Crystal record: Hf2OsIn3 (P63/mmc)

Hf2OsIn3 was modelled from Hf2RuAl3 (P63/mmc; itself a constructed crystal) by replacing Ru by Os, then replacing Al by In.

How was it computed?
The geometry is from r2SCAN (our DFT code, 500 eV cutoff) under symmetry constraints. Values from the hybrid HSE06 (our DFT code), PBEsol (our DFT code) and the machine-learned potential PET-OMAD-S follow a separate relaxation.

Computing times, on virtual CPUs of a shared AMD EPYC server
Method | k-points | One run
r2SCAN (our DFT code) | 7×7×4 | 57 s on 1 CPU
r2SCAN (VASP) | 7×7×4 | not given
PBEsol (our DFT code) | 7×7×4 | 51 s on 1 CPU
r2SCAN+SOC (our DFT code) | 7×7×4 | 1.8 min on 2 CPUs
MS0 (VASP) | 7×7×4 | not given
HSE06 (our DFT code) | 7×7×4 | 71 s on 12 CPUs
HISS (our DFT code) | 7×7×4 | 90 s on 12 CPUs
PET-OMAD-S | n/a | under 1 s on 1 CPU
One run is the wall time to compute the 12-atom cell from scratch, at fixed geometry with those k-points, plus any analysis of its bands, orbitals and charges, which differs between methods.

A machine-learned potential finds that this structure, once disturbed, distorts and gains at least 105 meV per atom. HSE06 tends to make a metal's bands too wide and its moments too large, so a GGA is often nearer to measurement. The density of states is a broadened average over interpolated bands, and can be 20% or more from the value at the Fermi level itself.

Where are the atoms?
{"space_group": "P63/mmc (No. 194)", "abc_angstrom": [5.561, 5.561, 8.893], "angles": [90, 90, 120], "sites": [["In", "6h", 0.337, 0.1685, 0.25], ["Os", "2a", 0, 0, 0], ["Hf", "4f", 0.3333, 0.6667, 0.0544]]}

What does the calculation predict?
Property | r2SCAN | HSE06 | PBEsol | PET-OMAD-S
Formation energy (eV/atom) | −0.046 | −0.045 | 0.009 | −0.006
Volume per atom (Å³) | 19.85 | 19.84 | 19.49 | 19.58
Bulk modulus (GPa) | n/a | n/a | 142 | 138
Density of states within 0.4 eV of E_F (states/eV per atom) | 0.61 | 0.51 | 0.66 | n/a
Shear modulus (GPa) | n/a | n/a | 66 | 59
Debye temperature from elasticity (K) | n/a | n/a | 281 | 268

It has no band gap in r2SCAN, and the states at the Fermi level are mainly Hf d and Os d. It has none in HSE06 or HISS either.

What is known of its stability?
At 0 K, PET-OMAD-S finds it unstable, with imaginary vibration at the zone centre (down to 43i cm⁻¹).